Relaxed structures from a DFT study of CO adsorbed on fluorinated bixbyite In2O3(111), with 3.4 bridging F per nm²

They can include metastable forms and reference structures, such as a clean host or a free molecule. Learned potentials proposed many of the starting structures, and made any amorphous part.

A slab (CF12In48O67), relaxed in r2SCAN+rVV10 with the first 43 atoms held:
128
Lattice="14.3236 0 0 -7.1618 12.4046 0 0 0 26" pbc="T T F"
F 4.151 0.143 5.001
F 12.12 3.526 5
F 5.206 8.733 5
F -0.077 6.39 5.285
F 1.662 9.144 5.285
F -1.592 9.274 5.285
O 3.451 6.006 5.653
O -3.689 6.41 5.653
O 0.231 12.391 5.653
O 8.844 3.03 5.839
O 5.36 3.228 5.839
O 7.274 6.145 5.839
O 10.521 0.148 5.889
O 2.026 3.216 5.889
O 8.93 9.039 5.889
In -1.907 5.341 6.19
In 3.485 8.084 6.189
In -1.586 11.382 6.19
In 3.672 1.929 6.34
In 7.034 1.99 6.258
In 10.812 2.217 6.339
In 9.079 5.097 6.258
In 5.365 5.315 6.258
In 6.994 8.256 6.339
In -0.003 8.269 6.433
In 1.715 5.209 6.535
In -3.512 8.311 6.535
In 1.789 11.287 6.535
In 0.351 2.24 6.654
In -5.401 10.977 6.654
In 5.042 11.591 6.654
O 1.878 0.639 6.799
O 12.827 1.309 6.797
O 6.772 10.455 6.797
O -0.246 4.362 7.107
O 3.502 10.012 7.106
O -3.265 10.432 7.107
O 5.278 0.785 7.202
O 11.001 4.179 7.202
O 5.2 7.438 7.201
O -1.668 7.31 7.318
O 1.661 7.307 7.317
O -0.001 10.191 7.318
O 7.287 2.27 8.34
O 8.694 5.206 8.347
O 5.448 4.951 8.371
O 10.547 1.85 8.525
O 7.441 8.19 8.545
O 3.488 2.355 8.55
O 1.943 4.878 8.714
O -3.909 8.291 8.696
O 1.974 11.654 8.69
O 0.289 2.024 8.82
O -5.56 11.128 8.825
O 5.27 11.65 8.825
In 2.057 0.868 9.134
In 12.533 1.357 9.142
In 6.882 10.174 9.148
In 5.418 1.295 9.21
In 10.483 4.05 9.211
In 5.571 7.047 9.232
In -0.005 4.142 9.293
In -3.575 10.333 9.292
In 3.586 10.344 9.299
In 7.144 4.135 9.439
In 1.767 6.952 9.447
In 8.751 1.209 9.457
In 3.816 4.215 9.528
In 8.914 6.979 9.461
In -2.045 7.406 9.456
In 0.273 10.499 9.451
O -0.288 6.251 9.779
O 1.899 9.053 9.78
O -1.603 9.536 9.778
O -1.937 3.401 9.923
O 5.19 9.024 9.929
O -3.266 12.372 9.915
O 6.882 0.048 10.107
O 10.866 5.943 10.097
O 3.728 6.429 10.138
O 8.878 3.304 10.385
O 5.579 3.008 10.467
O 6.97 6.019 10.513
O 1.642 0.969 11.256
O 12.656 0.975 11.278
O 7.168 10.494 11.277
O 9.163 0.817 11.442
O 9.096 7.549 11.437
O 0.265 3.918 11.459
O -3.878 10.214 11.488
O 3.68 10.689 11.469
O 3.369 4.099 11.565
O 1.424 7.078 11.797
O -1.834 7.636 11.816
O 0.359 10.225 11.798
In -0.316 6.01 11.975
In 2.123 9.202 11.977
In -1.765 9.698 11.963
In 14.312 0.009 12.135
In -1.709 3.062 12.088
In 5.376 9.386 12.099
In -3.7 12.307 12.073
In 3.275 6.127 12.284
In -3.567 6.376 12.288
In 0.212 12.367 12.299
In 10.872 0.184 12.428
In 1.866 2.915 12.417
In 8.77 9.362 12.441
In 8.975 2.953 12.473
In 7.547 6.422 12.534
In 5.206 2.883 12.57
O 9.175 5.062 12.735
O 3.741 8.197 12.743
O -1.785 11.635 12.719
O -1.951 5.048 12.766
O 7.124 1.984 12.892
O 10.905 2.246 13.015
O 6.99 8.394 13.044
O 3.545 1.74 13.056
O 5.24 5.866 13.075
F 0.05 1.896 13.306
F -5.542 11.444 13.307
F 5.519 11.524 13.319
F 1.921 4.844 13.561
C 5.752 4.774 13.556
F -4.112 8.168 13.622
F 2.027 11.753 13.573
O 6.883 4.85 14.067

A slab (CF12In48O67), relaxed in r2SCAN+rVV10 with the first 43 atoms held:
128
Lattice="14.3236 0 0 -7.1618 12.4046 0 0 0 26" pbc="T T F"
F 4.151 0.143 5.001
F 12.12 3.526 5
F 5.206 8.733 5
F -0.077 6.39 5.285
F 1.662 9.144 5.285
F -1.592 9.274 5.285
O 3.451 6.006 5.653
O -3.689 6.41 5.653
O 0.231 12.391 5.653
O 8.844 3.03 5.839
O 5.36 3.228 5.839
O 7.274 6.145 5.839
O 10.521 0.148 5.889
O 2.026 3.216 5.889
O 8.93 9.039 5.889
In -1.907 5.341 6.19
In 3.485 8.084 6.189
In -1.586 11.382 6.19
In 3.672 1.929 6.34
In 7.034 1.99 6.258
In 10.812 2.217 6.339
In 9.079 5.097 6.258
In 5.365 5.315 6.258
In 6.994 8.256 6.339
In -0.003 8.269 6.433
In 1.715 5.209 6.535
In -3.512 8.311 6.535
In 1.789 11.287 6.535
In 0.351 2.24 6.654
In -5.401 10.977 6.654
In 5.042 11.591 6.654
O 1.878 0.639 6.799
O 12.827 1.309 6.797
O 6.772 10.455 6.797
O -0.246 4.362 7.107
O 3.502 10.012 7.106
O -3.265 10.432 7.107
O 5.278 0.785 7.202
O 11.001 4.179 7.202
O 5.2 7.438 7.201
O -1.668 7.31 7.318
O 1.661 7.307 7.317
O -0.001 10.191 7.318
O 7.311 2.244 8.33
O 5.45 4.942 8.326
O 8.716 5.208 8.328
O 10.553 1.844 8.535
O 3.48 2.338 8.536
O 7.446 8.219 8.534
O 1.931 4.873 8.71
O -3.911 8.289 8.707
O 1.97 11.646 8.706
O 0.294 2.025 8.836
O -5.562 11.136 8.833
O 5.262 11.65 8.833
In 2.059 0.867 9.151
In 5.419 1.285 9.209
In 12.539 1.353 9.15
In 10.493 4.05 9.207
In 5.567 7.065 9.205
In 6.88 10.184 9.153
In -0.002 4.144 9.321
In -3.581 10.33 9.312
In 3.575 10.338 9.308
In 7.158 4.132 9.368
In 8.757 1.204 9.464
In 3.823 4.215 9.461
In 1.779 6.919 9.476
In 8.898 6.982 9.461
In -2.061 7.392 9.475
In 0.273 10.488 9.469
O -0.302 6.247 9.803
O 1.896 9.029 9.778
O -1.605 9.53 9.79
O -1.928 3.394 9.926
O 5.181 9.04 9.931
O -3.262 12.37 9.931
O 6.875 0.042 10.127
O 10.833 5.935 10.12
O 3.769 6.418 10.115
O 5.595 3.041 10.38
O 8.886 3.326 10.381
O 6.994 6.031 10.378
O 1.661 0.963 11.294
O 12.65 0.96 11.297
O 7.163 10.48 11.298
O 9.12 0.843 11.465
O 0.245 3.936 11.536
O 3.322 4.078 11.464
O 9.019 7.48 11.463
O -3.89 10.213 11.517
O 3.627 10.662 11.513
O 1.513 6.967 11.787
O -1.876 7.624 11.838
O 0.379 10.203 11.827
In -0.35 6.042 12.014
In 2.115 9.08 11.961
In -1.765 9.687 11.972
In -1.724 3.057 12.09
In 5.363 9.401 12.098
In -3.663 12.346 12.097
In 14.319 0 12.164
In 7.33 0.005 12.321
In 3.511 6.053 12.301
In 10.63 6.339 12.314
In 10.835 0.179 12.444
In 1.893 2.914 12.433
In 8.74 9.297 12.444
In 8.954 2.954 12.462
In 5.236 3.162 12.459
In 7.273 6.283 12.459
O -2.064 5.038 12.733
O 3.796 8.13 12.754
O -1.777 11.621 12.75
O 7.048 2.11 12.875
O 8.945 5.049 12.876
O 5.458 5.234 12.873
O 3.664 1.838 13.004
O 10.883 2.247 13.014
O 6.918 8.305 13.009
F 0.064 1.876 13.334
F -5.561 11.41 13.325
F 5.496 11.511 13.326
F -4.149 8.136 13.644
F 1.95 11.912 13.642
F 2.185 4.742 13.659
C 0.045 6.081 14.534
O 0.084 5.903 15.64

A slab (CF12In48O67), relaxed in r2SCAN+rVV10 with the first 43 atoms held:
128
Lattice="14.3236 0 0 -7.1618 12.4046 0 0 0 26" pbc="T T F"
F 4.151 0.143 5.001
F 12.12 3.526 5
F 5.206 8.733 5
F -0.077 6.39 5.285
F 1.662 9.144 5.285
F -1.592 9.274 5.285
O 3.451 6.006 5.653
O -3.689 6.41 5.653
O 0.231 12.391 5.653
O 8.844 3.03 5.839
O 5.36 3.228 5.839
O 7.274 6.145 5.839
O 10.521 0.148 5.889
O 2.026 3.216 5.889
O 8.93 9.039 5.889
In -1.907 5.341 6.19
In 3.485 8.084 6.189
In -1.586 11.382 6.19
In 3.672 1.929 6.34
In 7.034 1.99 6.258
In 10.812 2.217 6.339
In 9.079 5.097 6.258
In 5.365 5.315 6.258
In 6.994 8.256 6.339
In -0.003 8.269 6.433
In 1.715 5.209 6.535
In -3.512 8.311 6.535
In 1.789 11.287 6.535
In 0.351 2.24 6.654
In -5.401 10.977 6.654
In 5.042 11.591 6.654
O 1.878 0.639 6.799
O 12.827 1.309 6.797
O 6.772 10.455 6.797
O -0.246 4.362 7.107
O 3.502 10.012 7.106
O -3.265 10.432 7.107
O 5.278 0.785 7.202
O 11.001 4.179 7.202
O 5.2 7.438 7.201
O -1.668 7.31 7.318
O 1.661 7.307 7.317
O -0.001 10.191 7.318
O 7.319 2.247 8.323
O 5.46 4.952 8.328
O 8.733 5.246 8.341
O 10.557 1.848 8.535
O 3.488 2.34 8.531
O 7.445 8.216 8.562
O 1.946 4.868 8.699
O -3.915 8.291 8.733
O 1.967 11.653 8.698
O 0.289 2.022 8.824
O -5.561 11.135 8.848
O 5.269 11.643 8.838
In 2.063 0.874 9.146
In 5.426 1.289 9.207
In 12.539 1.35 9.155
In 10.497 4.067 9.212
In 5.568 7.065 9.204
In 6.891 10.18 9.191
In 0.005 4.13 9.303
In 7.175 4.136 9.346
In -3.568 10.339 9.305
In 3.564 10.341 9.292
In 8.763 1.21 9.462
In 3.833 4.215 9.458
In 1.787 6.914 9.462
In 8.894 7.01 9.546
In -2.051 7.402 9.477
In 0.271 10.499 9.462
O -0.291 6.23 9.764
O 1.885 9.024 9.771
O -1.599 9.55 9.777
O -1.932 3.398 9.938
O 5.169 9.041 9.928
O -3.255 12.374 9.931
O 6.887 0.056 10.127
O 3.771 6.422 10.12
O 10.807 5.957 10.164
O 5.612 3.047 10.371
O 8.889 3.336 10.38
O 7.002 6.029 10.386
O 12.675 0.935 11.293
O 1.662 0.988 11.261
O 7.149 10.393 11.386
O 9.133 0.853 11.463
O 0.269 3.921 11.498
O 3.337 4.077 11.455
O -3.832 10.211 11.516
O 3.582 10.685 11.484
O 8.93 7.477 11.625
O -1.811 7.612 11.749
O 1.5 6.958 11.801
O 0.381 10.217 11.819
In -0.33 6.011 11.956
In 2.085 9.075 11.953
In -1.731 9.674 11.975
In -1.678 3.037 12.103
In 5.287 9.457 12.06
In -3.636 12.378 12.098
In -7.132 12.379 12.155
In 7.339 0.01 12.325
In 3.508 6.045 12.312
In -3.639 6.309 12.34
In 10.849 0.184 12.444
In 1.903 2.92 12.43
In 8.982 2.916 12.457
In 5.245 3.145 12.452
In 7.306 6.137 12.455
In -5.322 9.338 12.647
O 3.774 8.144 12.71
O -1.762 11.621 12.747
O -1.988 5.035 12.752
O 7.062 2.108 12.873
O 9.007 4.997 12.903
O 5.465 5.203 12.873
O 3.674 1.856 13.01
O 10.918 2.242 13.01
F 0.053 1.88 13.306
O 6.534 8.046 13.27
F 5.475 11.476 13.311
F -5.413 11.642 13.309
F 2.175 4.764 13.618
F -3.739 8.064 13.618
F 1.957 11.924 13.635
C 7.398 8.778 14.056
O 7.195 9.014 15.202

A slab (CF12In48O67), relaxed in r2SCAN+rVV10 with the first 43 atoms held:
128
Lattice="14.3236 0 0 -7.1618 12.4046 0 0 0 26" pbc="T T F"
F 4.151 0.143 5.001
F 12.12 3.526 5
F 5.206 8.733 5
F -0.077 6.39 5.285
F 1.662 9.144 5.285
F -1.592 9.274 5.285
O 3.451 6.006 5.653
O -3.689 6.41 5.653
O 0.231 12.391 5.653
O 8.844 3.03 5.839
O 5.36 3.228 5.839
O 7.274 6.145 5.839
O 10.521 0.148 5.889
O 2.026 3.216 5.889
O 8.93 9.039 5.889
In -1.907 5.341 6.19
In 3.485 8.084 6.189
In -1.586 11.382 6.19
In 3.672 1.929 6.34
In 7.034 1.99 6.258
In 10.812 2.217 6.339
In 9.079 5.097 6.258
In 5.365 5.315 6.258
In 6.994 8.256 6.339
In -0.003 8.269 6.433
In 1.715 5.209 6.535
In -3.512 8.311 6.535
In 1.789 11.287 6.535
In 0.351 2.24 6.654
In -5.401 10.977 6.654
In 5.042 11.591 6.654
O 1.878 0.639 6.799
O 12.827 1.309 6.797
O 6.772 10.455 6.797
O -0.246 4.362 7.107
O 3.502 10.012 7.106
O -3.265 10.432 7.107
O 5.278 0.785 7.202
O 11.001 4.179 7.202
O 5.2 7.438 7.201
O -1.668 7.31 7.318
O 1.661 7.307 7.317
O -0.001 10.191 7.318
O 5.46 4.929 8.342
O 8.712 5.173 8.339
O 7.323 2.222 8.373
O 3.5 2.348 8.544
O 7.444 8.206 8.526
O 10.522 1.842 8.58
O 1.944 4.878 8.702
O -3.919 8.28 8.685
O 1.952 11.662 8.736
O 0.292 2.03 8.819
O -5.573 11.139 8.818
O 5.26 11.648 8.814
In 2.06 0.871 9.139
In 12.535 1.351 9.135
In 6.873 10.176 9.135
In 5.432 1.284 9.231
In 10.495 4.044 9.207
In 5.575 7.054 9.21
In 0.003 4.145 9.29
In -3.599 10.334 9.288
In 3.571 10.33 9.285
In 7.16 4.115 9.412
In -2.057 7.389 9.444
In 3.825 4.221 9.472
In 1.787 6.935 9.47
In 8.9 6.973 9.455
In 0.251 10.46 9.463
In 8.747 1.197 9.591
O -0.282 6.25 9.779
O 1.892 9.034 9.788
O -1.636 9.524 9.772
O -1.919 3.396 9.92
O 5.178 9.026 9.917
O -3.259 12.381 9.917
O 10.843 5.937 10.097
O 3.76 6.427 10.118
O 6.896 0.021 10.195
O 7.018 6.025 10.386
O 5.63 3.01 10.476
O 8.916 3.335 10.462
O 12.625 0.944 11.259
O 1.613 0.955 11.25
O 7.135 10.481 11.27
O 9.036 7.533 11.437
O -3.964 10.24 11.443
O 3.632 10.707 11.425
O 0.277 3.934 11.477
O 3.303 4.096 11.474
O 8.974 0.971 11.717
O 1.498 7 11.822
O -1.85 7.593 11.778
O 0.294 10.075 11.8
In -0.316 6.022 11.968
In 2.119 9.152 11.998
In -1.904 9.625 11.969
In -1.633 3.047 12.078
In 5.363 9.411 12.079
In -3.705 12.347 12.085
In 7.131 12.397 12.127
In 3.473 6.122 12.315
In -3.62 6.429 12.278
In 10.827 0.167 12.428
In 1.846 2.913 12.438
In 8.714 9.329 12.418
In 0.178 12.124 12.365
In 9.27 3.145 12.536
In 5.039 3.278 12.528
In 7.294 6.305 12.467
O -1.995 5.042 12.712
O -1.854 11.526 12.715
O 5.409 5.382 12.835
O 3.781 8.204 12.761
O 9.094 5.216 12.865
O 3.52 1.809 13.026
O 6.926 8.329 13.01
O 11.035 2.209 13.067
F -0.002 1.89 13.296
F -5.604 11.418 13.309
F 5.47 11.504 13.301
F -3.975 8.325 13.533
F 2.064 11.444 13.49
F 2.126 4.776 13.61
C 6.719 2.348 13.677
O 6.851 1.126 13.9
O 7.635 3.201 13.876

A slab (CF12In48O67), relaxed in r2SCAN+rVV10 with the first 43 atoms held:
128
Lattice="14.3236 0 0 -7.1618 12.4046 0 0 0 26" pbc="T T F"
F 4.151 0.143 5.001
F 12.12 3.526 5
F 5.206 8.733 5
F -0.077 6.39 5.285
F 1.662 9.144 5.285
F -1.592 9.274 5.285
O 3.451 6.006 5.653
O -3.689 6.41 5.653
O 0.231 12.391 5.653
O 8.844 3.03 5.839
O 5.36 3.228 5.839
O 7.274 6.145 5.839
O 10.521 0.148 5.889
O 2.026 3.216 5.889
O 8.93 9.039 5.889
In -1.907 5.341 6.19
In 3.485 8.084 6.189
In -1.586 11.382 6.19
In 3.672 1.929 6.34
In 7.034 1.99 6.258
In 10.812 2.217 6.339
In 9.079 5.097 6.258
In 5.365 5.315 6.258
In 6.994 8.256 6.339
In -0.003 8.269 6.433
In 1.715 5.209 6.535
In -3.512 8.311 6.535
In 1.789 11.287 6.535
In 0.351 2.24 6.654
In -5.401 10.977 6.654
In 5.042 11.591 6.654
O 1.878 0.639 6.799
O 12.827 1.309 6.797
O 6.772 10.455 6.797
O -0.246 4.362 7.107
O 3.502 10.012 7.106
O -3.265 10.432 7.107
O 5.278 0.785 7.202
O 11.001 4.179 7.202
O 5.2 7.438 7.201
O -1.668 7.31 7.318
O 1.661 7.307 7.317
O -0.001 10.191 7.318
O 7.316 2.222 8.34
O 5.451 4.946 8.327
O 8.714 5.201 8.325
O 10.553 1.841 8.536
O 3.485 2.329 8.539
O 7.447 8.217 8.533
O 1.943 4.873 8.704
O -3.909 8.276 8.698
O 1.949 11.651 8.715
O 0.295 2.019 8.826
O -5.562 11.139 8.83
O 5.255 11.65 8.833
In 2.062 0.866 9.133
In 12.54 1.354 9.141
In 6.874 10.181 9.146
In 5.43 1.272 9.226
In 10.501 4.044 9.205
In 5.565 7.058 9.207
In 0.011 4.136 9.305
In -3.586 10.322 9.292
In 3.562 10.338 9.316
In 7.163 4.125 9.368
In 8.764 1.208 9.49
In 3.828 4.212 9.465
In 1.785 6.93 9.472
In 8.896 6.974 9.458
In -2.061 7.373 9.458
In 0.254 10.511 9.493
O -0.285 6.242 9.783
O 1.863 9.042 9.813
O -1.612 9.529 9.794
O -1.916 3.395 9.925
O 5.176 9.035 9.921
O -3.255 12.362 9.961
O 10.836 5.923 10.119
O 3.758 6.428 10.125
O 6.868 0.049 10.234
O 5.593 3.047 10.363
O 8.901 3.33 10.384
O 6.998 6.025 10.379
O 1.623 0.971 11.268
O 12.658 0.963 11.286
O 7.162 10.475 11.287
O 9.197 0.851 11.478
O 0.277 3.92 11.503
O 3.347 4.084 11.474
O 9.027 7.48 11.454
O -3.897 10.196 11.465
O 3.625 10.66 11.503
O 1.488 6.974 11.83
O -1.875 7.572 11.79
O 0.292 10.197 11.896
In -0.33 6.01 11.974
In 2.079 9.104 11.997
In -1.806 9.606 11.963
In -1.678 3.067 12.093
In 5.347 9.386 12.088
In -3.811 12.316 12.079
In 7.141 12.398 12.15
In 3.501 6.059 12.324
In -3.664 6.349 12.314
In 7.519 0.082 12.442
In 1.918 2.921 12.439
In 5.273 3.185 12.448
In 8.733 9.286 12.426
In 10.917 0.192 12.45
In 9.031 3.037 12.478
In 7.28 6.286 12.46
O 7.131 2.265 12.849
O -2.002 5.05 12.75
O 3.77 8.14 12.753
O 3.706 1.795 12.928
O 8.994 5.111 12.901
O 5.459 5.263 12.87
O 10.932 2.282 13.011
O 6.914 8.309 12.999
O -2.25 11.269 13.231
F 0.078 1.875 13.316
F -5.562 11.417 13.3
F 5.525 11.507 13.33
F 2.164 4.733 13.637
F -4.079 8.195 13.588
F 2.18 11.864 13.681
C -1.278 12.017 13.872
O -1.416 12.399 14.985
